Relaxed structures from a DFT study of an O vacancy in amorphous In-Ga-Zn oxide (In:Ga:Zn = 4:1:1)

They can include metastable forms and reference structures, such as a clean host or a free molecule. Learned potentials proposed many of the starting structures, and made any amorphous part.

A periodic cell (Ga12In48O101Zn12, charge +2), relaxed in HSE06:
173
Lattice="13.239 0 0 0 13.239 0 0 0 13.239" pbc="T T T"
O 4.239 9.794 0.249
O 6.087 7.587 0.264
O 10.737 10.998 0.299
O 11.152 5.039 0.534
O 9.194 7.367 0.495
O 1.633 1.936 0.728
In 0.68 3.931 0.809
O 11.797 8.365 0.917
O 6.731 11.202 0.902
O 3.789 13.138 0.859
O 8.697 0.028 0.968
Zn 8.475 1.985 0.992
In 3.937 7.753 0.961
In 5.077 4.361 1.246
O 0.301 6.072 1.286
Ga 11.71 6.608 1.264
In 12.983 0.919 1.418
In 4.719 11.423 1.37
In 0.172 9.496 1.53
O 8.587 5.101 1.711
O 6.737 2.687 1.763
In 7.566 7.037 1.826
O 3.54 5.793 1.919
Ga 7.716 12.194 2.11
O 4.208 2.725 2.209
O 12.548 2.877 2.159
In 2.759 1.001 2.293
O 1.729 8.441 2.324
In 10.817 11.575 2.255
In 10.714 4.125 2.413
O 1.1 12.972 2.468
O 11.413 0.219 2.58
O 6.154 5.483 2.711
O 9.34 2.585 2.796
Ga 5.743 1.622 2.961
O 11.06 6.136 2.968
O 4.342 8.194 2.994
O 12.489 10.625 2.991
O 8.979 11.171 2.964
In 1.108 6.555 3.202
In 7.673 4.018 3.28
O 1.207 4.487 3.264
O 7.446 8.499 3.312
O 4.549 10.903 3.329
O 6.673 13.142 3.295
Zn 2.969 3.711 3.36
O 4.335 0.523 3.687
In 4.445 6.235 3.89
In 10.725 1.494 4.067
O 2.159 2.042 4.144
In 2.687 9.119 4.083
In 0.283 12.379 4.247
In 0.126 3.036 4.292
O 12.925 7.684 4.293
In 5.664 9.128 4.322
Ga 5.386 12.123 4.445
O 6.613 2.397 4.526
O 11.208 3.592 4.538
Ga 11.171 7.128 4.462
In 8.584 9.819 4.471
O 10.449 8.835 4.704
O 4.009 4.393 4.811
O 2.459 6.956 4.832
O 12.685 1.135 4.886
O 1.285 10.423 4.865
O 8.232 5.105 4.99
In 12.536 9.637 5.03
O 6.689 10.821 5.08
Ga 3.249 0.794 5.207
O 9.582 0.293 5.258
O 5.498 7.253 5.38
O 12.074 11.606 5.565
Zn 5.4 3.384 5.69
O 3.912 9.643 5.667
O 1.767 13.016 5.671
In 7.844 1.191 5.769
O 4.354 12.564 5.961
In 9.896 4.576 6.155
O 10.733 6.552 6.166
Zn 2.783 3.533 6.303
Zn 2.643 11.157 6.334
O 4.056 2.009 6.415
O 0.838 3.14 6.398
In 7.067 6.238 6.421
O 9.123 10.601 6.382
Ga 2.153 6.49 6.635
O 7.932 8.147 6.64
In 10.459 12.194 6.694
In 0.53 1.013 6.828
O 8.787 2.741 6.815
O 0.415 5.91 6.955
Zn 4.576 8.351 7.023
In 9.913 8.659 6.97
O 6.056 4.39 7.143
O 12.102 8.934 7.073
Zn 7.217 11.052 7.092
O 6.922 13.134 7.095
O 3.015 5.049 7.404
O 11.382 3.876 7.527
Zn 12.239 7.033 7.478
Ga 13.191 4.251 7.624
In 4.933 0.538 7.687
O 11.976 0.696 7.736
O 2.772 7.832 7.7
O 8.637 5.339 7.968
O 5.725 9.837 7.965
O 1.568 11.238 7.975
In 10.411 2.134 8.092
O 5.759 6.97 8.086
O 9.609 0.165 8.302
O 1.912 1.11 8.364
In 7.454 3.602 8.532
In 13.085 10.285 8.506
O 11.077 11.02 8.501
In 4.635 5.262 8.651
In 7.088 8.444 8.749
O 6.228 1.737 8.958
O 9.192 8.358 9.073
O 7.858 11.18 9.074
O 4.16 12.561 9.105
In 7.771 0.13 9.234
O 11.537 6.731 9.289
O 0.43 3.969 9.366
In 11.405 12.94 9.521
O 8.934 2.523 9.59
Zn 1.898 2.639 9.585
In 9.559 6.135 9.641
In 4.924 10.723 9.644
In 1.994 12.595 9.566
In 2.505 7.916 9.74
O 0.503 8.636 9.697
O 6.126 4.508 9.997
In 9.567 10.287 9.971
O 3.501 3.607 10.107
O 13.141 11.889 10.152
O 3.695 6.321 10.346
O 3.263 9.694 10.282
O 11.368 1.67 10.518
Zn 5.238 2.689 10.47
Ga 12.292 7.892 10.543
O 6.303 8.29 10.725
O 10.515 4.577 10.849
O 1.36 1.355 10.998
In 12.587 4.737 10.956
Ga 9.922 2.8 11.112
O 10.393 11.985 11.071
O 11.199 9.237 11.182
O 7.656 0.15 11.297
O 8.261 6.027 11.303
In 6.193 6.315 11.417
Ga 3.346 4.859 11.475
O 5.65 11.214 11.48
O 2.558 12.134 11.533
Ga 12.901 1.598 11.634
O 12.863 6.625 11.72
Zn 5.768 13.104 11.663
O 4.698 1.394 11.768
O 8.495 10.081 12.035
In 12.312 11.424 12.076
In 2.586 10.15 12.196
In 2.826 0.764 12.41
O 12.769 3.248 12.392
O 1.855 4.858 12.495
O 4.936 4.957 12.517
In 6.422 9.547 12.483
In 8.833 12.15 12.466
O 2.536 7.987 12.617
O 9.146 3.023 12.736
O 12.535 0.201 12.788
In 9.272 5.204 12.917
Zn 1.201 6.708 12.858
In 10.101 9.028 13.013
O 0.631 10.399 13.005

A periodic cell (Ga12In48O101Zn12, charge +2), relaxed in r2SCAN:
173
Lattice="13.239 0 0 0 13.239 0 0 0 13.239" pbc="T T T"
O 6.069 7.641 0.256
O 10.749 10.909 0.282
O 1.488 1.698 0.429
O 9.219 7.281 0.369
O 4.272 9.99 0.38
O 11.233 5.029 0.498
In 1.018 3.832 0.776
O 6.82 11.156 0.791
O 3.851 0.049 0.869
O 8.864 13.165 0.894
Zn 8.965 1.821 0.965
O 11.884 8.314 0.965
In 3.993 7.972 1.072
O 0.5 5.99 1.314
Ga 11.919 6.532 1.256
In 12.919 1.018 1.39
In 4.756 4.447 1.426
In 0.22 9.522 1.599
In 4.849 11.661 1.581
O 8.655 5.024 1.7
In 7.615 7.003 1.69
O 2.947 3.401 1.763
O 6.205 2.879 1.975
O 3.396 6.147 2.017
Ga 7.782 12.159 2.011
In 10.866 11.707 2.142
In 2.671 1.223 2.191
O 12.743 3.018 2.216
O 1.929 8.581 2.281
In 10.694 4.136 2.386
O 1.064 13.093 2.439
O 11.269 0.409 2.467
O 6.165 5.707 2.575
O 9.266 2.547 2.745
O 6.408 12.96 2.833
O 11.169 6.109 2.942
O 12.501 10.742 2.981
O 9.064 11.328 3.001
Ga 5.901 1.46 3.108
O 7.818 8.515 3.119
In 7.517 4.06 3.224
In 1.337 6.636 3.179
O 4.675 8.365 3.161
O 4.048 11.127 3.394
O 4.215 1.022 3.559
Zn 2.788 3.786 3.754
In 4.459 6.313 3.902
In 2.924 9.339 4.014
In 10.63 1.492 4.122
O 1.187 4.802 4.097
O 1.99 2.079 4.211
O 4.547 4.266 4.187
O 13.042 7.774 4.17
In 0.313 12.419 4.204
In 0.047 3.112 4.401
Ga 11.332 7.118 4.413
In 8.813 9.878 4.393
O 11.098 3.578 4.531
In 6.303 8.597 4.509
O 6.724 2.221 4.637
O 10.601 8.838 4.678
O 1.329 10.442 4.836
O 12.597 1.13 4.894
O 2.623 7.121 4.879
O 8.177 5.063 4.96
In 12.614 9.661 5.043
Ga 4.968 11.322 4.97
Ga 3.255 0.879 5.123
O 6.671 10.602 5.081
O 9.542 0.204 5.282
O 5.413 7.103 5.6
O 12.165 11.632 5.618
Zn 5.353 3.388 5.657
O 1.792 13.044 5.651
O 3.922 9.938 5.83
O 4.381 12.737 5.921
In 7.848 1.1 5.972
In 9.88 4.565 6.111
O 10.814 6.543 6.117
O 7.953 8.128 6.119
O 4.064 2.059 6.407
O 9.171 10.573 6.366
Zn 2.408 11.216 6.371
In 7.139 6.169 6.525
O 0.673 3.089 6.564
Ga 2.219 6.381 6.564
In 10.513 12.185 6.718
In 0.462 0.949 6.803
O 8.805 2.719 6.865
In 9.902 8.548 6.855
Zn 4.584 8.399 7.046
Zn 2.575 3.093 7.087
O 6.065 4.342 7.142
O 0.497 5.918 7.097
O 12.129 8.939 7.075
Zn 7.302 10.935 7.094
O 3.183 4.899 7.155
O 6.905 12.946 7.21
Zn 12.311 7.068 7.497
O 11.309 3.937 7.588
In 4.922 0.571 7.679
Ga 13.106 4.29 7.73
O 2.925 7.647 7.736
O 11.938 0.645 7.761
O 8.662 5.331 7.923
O 5.707 9.825 7.957
O 1.41 11.406 7.975
In 10.42 2.139 8.15
O 1.999 1.321 8.242
O 5.963 6.97 8.185
O 9.561 0.15 8.325
O 11.064 11.008 8.511
In 7.458 3.573 8.556
In 4.668 5.301 8.585
In 13.053 10.268 8.555
O 6.257 1.704 8.934
O 9.149 8.273 8.915
In 7.051 8.561 8.98
O 4.052 12.588 9.045
O 7.876 10.962 9.09
O 11.544 6.743 9.281
In 7.73 13.224 9.256
O 0.39 4.014 9.465
O 8.962 2.586 9.64
In 9.58 6.089 9.629
In 4.819 10.766 9.608
In 1.935 12.692 9.573
In 11.366 12.921 9.568
Zn 1.809 2.689 9.683
O 0.534 8.583 9.657
In 2.543 7.886 9.774
O 3.472 3.6 10.05
O 6.092 4.469 10.006
In 9.644 10.173 9.955
O 3.184 9.729 10.247
O 13.125 11.871 10.181
O 3.787 6.308 10.319
Zn 5.233 2.698 10.43
O 11.403 1.675 10.489
Ga 12.34 7.849 10.544
O 6.164 8.311 10.821
O 1.31 1.224 10.864
O 10.576 4.611 10.919
Ga 10.004 2.812 11.118
O 10.367 11.918 11.067
In 12.684 4.747 11.178
O 11.243 9.207 11.153
O 7.64 0.115 11.301
O 8.215 5.978 11.253
Ga 3.365 4.852 11.432
O 5.676 11.232 11.397
In 6.128 6.302 11.478
O 2.594 12.107 11.491
O 4.681 1.386 11.668
Ga 12.913 1.531 11.663
Zn 5.739 13.102 11.661
O 12.873 6.697 11.842
O 8.523 9.939 11.975
In 12.319 11.38 12.093
In 2.633 10.177 12.247
O 1.749 4.889 12.268
In 2.851 0.7 12.375
In 8.766 12.007 12.406
O 12.803 3.152 12.481
In 6.383 9.591 12.531
O 4.828 4.982 12.603
O 2.65 8.02 12.574
O 12.391 0.163 12.79
O 9.259 2.981 12.76
In 9.337 5.199 12.871
Zn 1.309 6.762 12.89
In 10.177 8.946 13.017
O 0.654 10.384 13.028

A periodic cell (Ga12In48O101Zn12, charge +2), relaxed in HSE06:
173
Lattice="13.239 0 0 0 13.239 0 0 0 13.239" pbc="T T T"
O 6.085 7.671 0.283
O 10.794 10.89 0.285
O 1.502 1.681 0.445
O 9.215 7.295 0.356
O 4.275 10 0.384
O 11.234 5.03 0.522
In 1.037 3.818 0.781
O 6.798 11.166 0.78
O 3.822 0.02 0.879
Zn 8.994 1.818 0.949
O 11.904 8.296 0.944
O 8.87 13.158 0.858
In 4.018 7.984 1.09
O 0.504 5.98 1.336
Ga 11.934 6.525 1.278
In 12.936 1.011 1.418
In 4.754 4.477 1.423
In 0.218 9.525 1.58
In 4.847 11.657 1.585
O 8.658 5.045 1.706
In 7.625 7.02 1.687
O 2.966 3.402 1.754
O 6.193 2.914 2.004
O 3.42 6.158 2.023
Ga 7.782 12.166 1.977
In 10.872 11.693 2.141
In 2.681 1.22 2.194
O 12.757 3.008 2.216
O 1.887 8.589 2.332
In 10.702 4.142 2.401
O 11.277 0.389 2.469
O 1.069 13.106 2.477
O 6.17 5.726 2.573
O 9.293 2.555 2.725
O 6.422 12.992 2.791
O 11.168 6.113 2.952
O 12.504 10.732 2.968
O 9.059 11.328 2.974
Ga 5.902 1.475 3.116
O 7.822 8.52 3.121
In 7.515 4.09 3.213
In 1.321 6.645 3.2
O 4.662 8.376 3.178
O 4.059 11.12 3.392
O 4.215 1.032 3.561
Zn 2.795 3.789 3.738
In 4.456 6.324 3.906
In 2.913 9.353 4.02
In 10.645 1.493 4.106
O 1.185 4.798 4.081
O 1.999 2.083 4.214
O 4.536 4.295 4.222
O 13.03 7.759 4.219
In 0.317 12.418 4.224
In 0.058 3.114 4.392
Ga 11.314 7.123 4.421
In 8.814 9.89 4.375
O 11.102 3.571 4.527
In 6.31 8.595 4.494
O 6.721 2.211 4.651
O 10.588 8.843 4.665
O 1.312 10.447 4.845
O 12.603 1.143 4.889
O 2.621 7.105 4.876
O 8.169 5.045 4.971
In 12.599 9.663 5.031
Ga 4.957 11.317 4.976
Ga 3.253 0.882 5.127
O 6.655 10.586 5.085
O 9.561 0.238 5.295
O 5.428 7.115 5.587
O 12.143 11.631 5.595
Zn 5.353 3.39 5.668
O 1.782 13.058 5.676
O 3.903 9.953 5.832
O 4.392 12.75 5.908
In 7.859 1.109 5.966
In 9.873 4.56 6.11
O 10.787 6.543 6.113
O 7.955 8.119 6.107
O 9.173 10.58 6.34
O 4.061 2.051 6.423
Zn 2.378 11.216 6.384
In 7.138 6.173 6.528
O 0.677 3.104 6.558
Ga 2.213 6.373 6.559
In 10.511 12.188 6.713
In 0.446 0.984 6.798
In 9.88 8.554 6.845
O 8.797 2.721 6.869
Zn 4.59 8.406 7.031
Zn 2.578 3.099 7.091
O 0.494 5.925 7.112
O 12.094 8.952 7.063
Zn 7.305 10.926 7.09
O 6.067 4.352 7.156
O 3.175 4.91 7.192
O 6.917 12.955 7.195
Zn 12.295 7.075 7.471
O 11.31 3.922 7.565
In 4.939 0.56 7.666
Ga 13.102 4.293 7.729
O 2.903 7.68 7.685
O 11.932 0.656 7.762
O 8.652 5.327 7.932
O 5.698 9.825 7.994
O 1.415 11.366 8.012
In 10.409 2.141 8.133
O 5.952 6.979 8.174
O 9.567 0.158 8.328
O 1.949 1.325 8.26
In 13.027 10.274 8.548
O 11.061 11.025 8.507
In 7.449 3.572 8.562
In 4.675 5.315 8.594
O 6.261 1.691 8.929
O 9.121 8.281 8.901
In 7.031 8.555 8.998
O 4.024 12.587 9.003
O 7.908 10.967 9.072
In 7.736 13.194 9.232
O 11.517 6.75 9.256
O 0.381 4.006 9.463
O 8.987 2.628 9.625
In 9.583 6.073 9.625
O 0.502 8.588 9.624
In 4.748 10.774 9.601
In 1.914 12.705 9.568
In 11.36 12.931 9.566
Zn 1.8 2.682 9.714
In 2.494 7.885 9.692
In 9.649 10.164 9.947
O 6.08 4.473 10.008
O 3.47 3.579 10.086
O 13.108 11.887 10.183
O 3.689 6.302 10.267
O 3.204 9.656 10.289
Zn 5.216 2.668 10.429
O 11.403 1.661 10.519
Ga 12.326 7.831 10.522
O 1.31 1.207 10.892
O 10.608 4.621 10.921
O 6.226 8.25 10.852
Ga 10.019 2.832 11.109
O 11.208 9.161 11.134
O 10.39 11.902 11.065
In 12.703 4.737 11.177
O 7.647 0.085 11.266
O 8.247 5.932 11.263
Ga 3.37 4.869 11.426
O 5.679 11.195 11.355
In 6.186 6.268 11.501
O 2.607 12.08 11.462
O 4.676 1.338 11.669
Ga 12.914 1.53 11.685
Zn 5.756 13.069 11.653
O 12.922 6.683 11.79
O 8.532 9.958 11.988
In 12.338 11.414 12.104
O 1.778 4.88 12.301
In 2.638 10.157 12.259
In 2.851 0.661 12.381
In 8.788 12.012 12.378
O 12.836 3.162 12.48
In 6.39 9.592 12.523
O 4.839 5.016 12.596
O 9.269 2.992 12.747
O 2.639 8.04 12.682
O 12.403 0.173 12.821
In 9.357 5.199 12.89
Zn 1.321 6.745 12.904
In 10.19 8.946 13.008
O 0.66 10.405 13.029

A periodic cell (Ga12In48O101Zn12, charge +2), relaxed in r2SCAN:
173
Lattice="13.239 0 0 0 13.239 0 0 0 13.239" pbc="T T T"
O 7.225 5.278 0.244
O 5.872 7.742 0.296
O 4.064 9.859 0.262
O 10.606 10.999 0.292
O 10.882 4.985 0.601
O 9.232 7.241 0.636
O 1.644 1.982 0.68
O 3.855 0.004 0.824
In 0.667 3.95 0.805
O 11.673 8.389 0.927
O 6.664 11.257 0.917
Zn 8.575 1.926 0.971
In 5.515 4.197 1.007
In 3.729 7.801 0.961
O 8.717 13.223 1.057
O 0.072 6.077 1.244
Ga 11.398 6.635 1.25
In 12.989 0.866 1.363
In 4.627 11.464 1.387
In 0.096 9.455 1.524
In 7.34 7.059 1.668
O 6.874 2.614 1.793
O 4.336 2.78 2.112
O 3.267 5.905 2.057
O 12.581 2.795 2.163
O 1.77 8.492 2.212
Ga 7.682 12.152 2.182
In 2.786 1.079 2.256
In 10.73 11.575 2.267
O 1.154 12.992 2.421
In 10.922 4.07 2.484
O 11.392 0.224 2.555
O 6.237 5.407 2.739
O 9.349 2.727 2.776
Ga 5.75 1.608 2.962
O 10.762 6.122 2.966
In 1.218 6.529 3.037
O 4.339 8.215 2.977
O 12.477 10.681 2.95
O 8.921 11.088 3.018
Zn 3.057 3.844 3.133
O 1.196 4.43 3.092
O 7.362 8.498 3.184
In 7.657 3.926 3.437
O 4.535 10.933 3.351
O 6.726 13.166 3.401
O 4.342 0.526 3.65
In 4.451 6.249 3.869
In 10.774 1.489 4.083
O 2.246 2.119 4.099
O 12.919 7.677 4.066
In 2.683 9.107 4.072
In 0.304 12.363 4.19
In 0.244 2.994 4.28
In 5.651 9.146 4.306
Ga 11.177 7.134 4.402
In 8.538 9.653 4.514
Ga 5.403 12.121 4.486
O 6.575 2.4 4.556
O 11.304 3.569 4.57
O 10.51 8.862 4.65
O 3.992 4.386 4.738
O 2.433 6.984 4.811
O 1.288 10.425 4.822
O 12.735 1.108 4.858
O 8.297 5.14 4.952
In 12.547 9.627 4.958
O 6.674 10.815 5.12
O 9.587 0.28 5.21
Ga 3.274 0.833 5.177
O 5.467 7.27 5.386
O 12.118 11.605 5.563
O 1.804 13.022 5.604
Zn 5.364 3.434 5.707
O 3.901 9.677 5.677
In 7.826 1.132 5.762
O 4.363 12.604 5.972
In 9.943 4.594 6.14
O 10.807 6.552 6.122
Zn 2.781 3.588 6.233
O 8.066 8.176 6.22
Zn 2.659 11.183 6.306
O 4.051 2.051 6.404
O 0.861 3.128 6.395
In 7.108 6.311 6.38
O 9.116 10.624 6.391
Ga 2.184 6.526 6.618
In 10.474 12.187 6.657
In 0.55 0.963 6.812
O 8.793 2.735 6.754
O 0.453 5.897 6.921
In 9.95 8.694 6.947
Zn 4.577 8.387 7.028
O 12.159 8.948 7.01
O 6.066 4.444 7.128
Zn 7.23 11.04 7.116
O 6.905 13.126 7.132
O 3.083 5.088 7.346
Zn 12.302 7.055 7.399
O 11.391 3.883 7.541
Ga 13.204 4.253 7.614
In 4.91 0.591 7.701
O 11.963 0.656 7.677
O 2.759 7.893 7.689
O 8.652 5.353 7.866
O 1.551 11.314 7.92
In 10.41 2.117 8.046
O 5.728 9.823 7.999
O 5.833 7.013 8.059
O 9.587 0.15 8.279
O 1.935 1.12 8.339
In 7.454 3.623 8.505
In 13.09 10.305 8.453
O 11.052 10.985 8.483
In 4.657 5.321 8.676
O 6.215 1.789 8.963
In 6.998 8.45 8.987
O 9.101 8.4 8.955
O 7.787 11.205 9.119
O 4.137 12.634 9.143
O 11.526 6.834 9.175
In 7.759 0.175 9.267
O 0.437 3.988 9.363
Zn 1.909 2.661 9.525
In 9.609 6.146 9.519
In 11.385 12.921 9.492
O 8.923 2.503 9.558
In 4.892 10.788 9.641
In 1.966 12.616 9.575
In 2.449 7.973 9.749
O 0.449 8.694 9.732
In 9.521 10.304 9.944
O 6.162 4.539 10.045
O 3.482 3.632 10.085
O 13.121 11.88 10.135
O 3.178 9.798 10.238
O 3.555 6.327 10.25
O 11.393 1.662 10.442
Zn 5.235 2.767 10.474
Ga 12.206 7.937 10.512
O 10.518 4.557 10.812
O 6.134 8.248 10.854
O 1.348 1.409 10.964
In 12.648 4.723 11.019
Ga 9.958 2.753 11.066
O 8.357 6.311 11.132
O 10.323 12.007 11.051
O 11.093 9.264 11.176
O 7.646 0.178 11.35
Ga 3.183 4.921 11.416
O 5.58 11.287 11.503
Ga 12.888 1.589 11.611
O 2.507 12.201 11.56
In 6.269 6.246 11.669
Zn 5.754 13.167 11.709
O 4.736 1.495 11.799
O 12.6 6.667 11.755
O 8.388 10.037 12.041
In 12.204 11.385 12.048
In 2.462 10.198 12.165
O 1.565 4.925 12.29
In 2.839 0.846 12.38
O 12.646 3.197 12.454
O 4.658 5.044 12.54
O 2.382 7.987 12.512
In 6.273 9.61 12.523
In 8.783 12.114 12.512
O 12.496 0.174 12.738
O 9.149 2.939 12.679
In 9.174 5.15 12.678
Zn 0.97 6.801 12.841
In 9.973 8.992 13.018
O 0.518 10.383 12.986

A periodic cell (Ga12In48O101Zn12, charge +2), relaxed in HSE06:
173
Lattice="13.239 0 0 0 13.239 0 0 0 13.239" pbc="T T T"
O 7.227 5.302 0.25
O 5.862 7.78 0.331
O 4.054 9.885 0.269
O 10.626 10.995 0.296
O 10.859 4.998 0.611
O 9.217 7.275 0.638
O 1.642 1.968 0.694
In 0.686 3.933 0.804
O 3.803 13.218 0.831
O 11.695 8.371 0.899
O 6.653 11.281 0.892
Zn 8.575 1.94 0.967
In 5.522 4.225 1.027
In 3.732 7.836 0.995
O 8.705 13.228 1.019
O 0.073 6.05 1.251
Ga 11.419 6.628 1.259
In 12.992 0.867 1.394
In 4.632 11.472 1.388
In 0.094 9.459 1.514
In 7.341 7.092 1.663
O 6.875 2.637 1.803
O 4.345 2.795 2.107
O 3.282 5.927 2.081
O 12.588 2.802 2.16
Ga 7.684 12.161 2.154
In 2.787 1.087 2.26
O 1.732 8.494 2.256
In 10.735 11.578 2.267
O 11.363 0.238 2.541
In 10.933 4.07 2.483
O 1.146 13.015 2.462
O 6.256 5.423 2.741
O 9.353 2.755 2.771
O 12.472 10.678 2.937
Ga 5.755 1.623 2.966
O 10.784 6.115 2.966
In 1.213 6.521 3.035
O 4.298 8.233 3.011
O 8.921 11.103 3.003
Zn 3.07 3.852 3.146
O 1.204 4.428 3.096
O 7.343 8.521 3.18
O 4.588 10.953 3.339
In 7.661 3.933 3.441
O 6.724 13.171 3.373
O 4.345 0.55 3.641
In 4.459 6.261 3.875
In 10.787 1.492 4.081
O 2.254 2.123 4.106
O 12.92 7.669 4.093
In 2.637 9.063 4.124
In 0.32 12.356 4.216
In 0.252 2.993 4.271
In 5.633 9.17 4.29
Ga 11.175 7.135 4.401
In 8.535 9.656 4.497
Ga 5.433 12.132 4.477
O 6.592 2.401 4.561
O 11.311 3.554 4.558
O 10.5 8.858 4.624
O 4.013 4.399 4.741
O 12.746 1.113 4.848
O 2.418 6.961 4.822
O 1.263 10.415 4.836
In 12.517 9.632 4.945
O 8.291 5.128 4.964
O 6.679 10.807 5.126
O 9.602 0.316 5.231
Ga 3.283 0.831 5.174
O 5.476 7.287 5.378
O 12.094 11.611 5.535
O 1.806 13.034 5.628
Zn 5.37 3.434 5.717
O 3.886 9.687 5.67
In 7.843 1.154 5.774
O 4.383 12.618 5.949
In 9.934 4.598 6.147
O 10.803 6.542 6.11
Zn 2.789 3.579 6.235
O 8.083 8.166 6.184
Zn 2.643 11.184 6.314
O 4.056 2.041 6.412
O 0.857 3.141 6.386
In 7.111 6.323 6.379
O 9.134 10.622 6.369
Ga 2.187 6.505 6.627
In 10.473 12.189 6.655
In 0.535 0.99 6.806
O 8.794 2.745 6.758
In 9.929 8.696 6.938
O 0.46 5.906 6.975
Zn 4.593 8.397 7.016
O 12.121 8.96 6.999
O 6.079 4.453 7.131
Zn 7.247 11.026 7.115
O 6.921 13.132 7.112
O 3.1 5.078 7.349
Zn 12.287 7.064 7.385
O 11.39 3.87 7.519
Ga 13.197 4.25 7.617
In 4.939 0.574 7.68
O 11.958 0.668 7.678
O 2.777 7.88 7.669
O 8.653 5.35 7.873
O 1.542 11.283 7.942
In 10.403 2.12 8.031
O 5.727 9.82 8.042
O 5.847 7.015 8.06
O 9.595 0.162 8.279
O 1.865 1.123 8.361
In 7.449 3.628 8.51
In 13.07 10.305 8.451
O 11.059 11.005 8.48
In 4.664 5.334 8.678
O 9.069 8.415 8.941
O 6.229 1.765 8.952
In 6.978 8.446 9.023
O 7.834 11.211 9.094
O 4.1 12.622 9.081
In 7.769 0.151 9.249
O 11.488 6.856 9.158
O 0.414 3.976 9.366
O 8.942 2.533 9.542
In 9.606 6.135 9.518
In 11.381 12.932 9.491
Zn 1.89 2.657 9.56
In 4.814 10.792 9.629
In 1.935 12.624 9.563
In 2.423 7.961 9.7
O 0.432 8.68 9.692
In 9.535 10.297 9.936
O 6.145 4.527 10.03
O 3.474 3.618 10.107
O 13.104 11.892 10.141
O 3.505 6.317 10.231
O 3.177 9.736 10.269
O 11.387 1.646 10.478
Zn 5.217 2.735 10.459
Ga 12.2 7.925 10.495
O 10.536 4.561 10.808
O 6.168 8.2 10.891
O 1.342 1.398 10.999
In 12.646 4.709 11.019
Ga 9.961 2.768 11.055
O 8.364 6.262 11.127
O 10.343 11.99 11.051
O 11.072 9.229 11.164
O 7.659 0.149 11.32
Ga 3.2 4.917 11.424
O 5.588 11.252 11.454
O 2.516 12.175 11.522
Ga 12.883 1.588 11.638
In 6.291 6.222 11.682
O 12.663 6.65 11.701
Zn 5.775 13.135 11.693
O 4.723 1.44 11.776
O 8.395 10.046 12.054
In 12.216 11.416 12.061
In 2.458 10.184 12.175
O 1.606 4.906 12.329
In 2.837 0.808 12.377
O 12.664 3.208 12.457
O 4.686 5.037 12.535
In 6.277 9.61 12.516
In 8.799 12.111 12.494
O 2.374 8.004 12.6
O 9.144 2.954 12.663
In 9.17 5.148 12.69
O 12.507 0.181 12.773
Zn 0.991 6.771 12.846
In 9.985 8.999 13.017
O 0.516 10.397 12.988
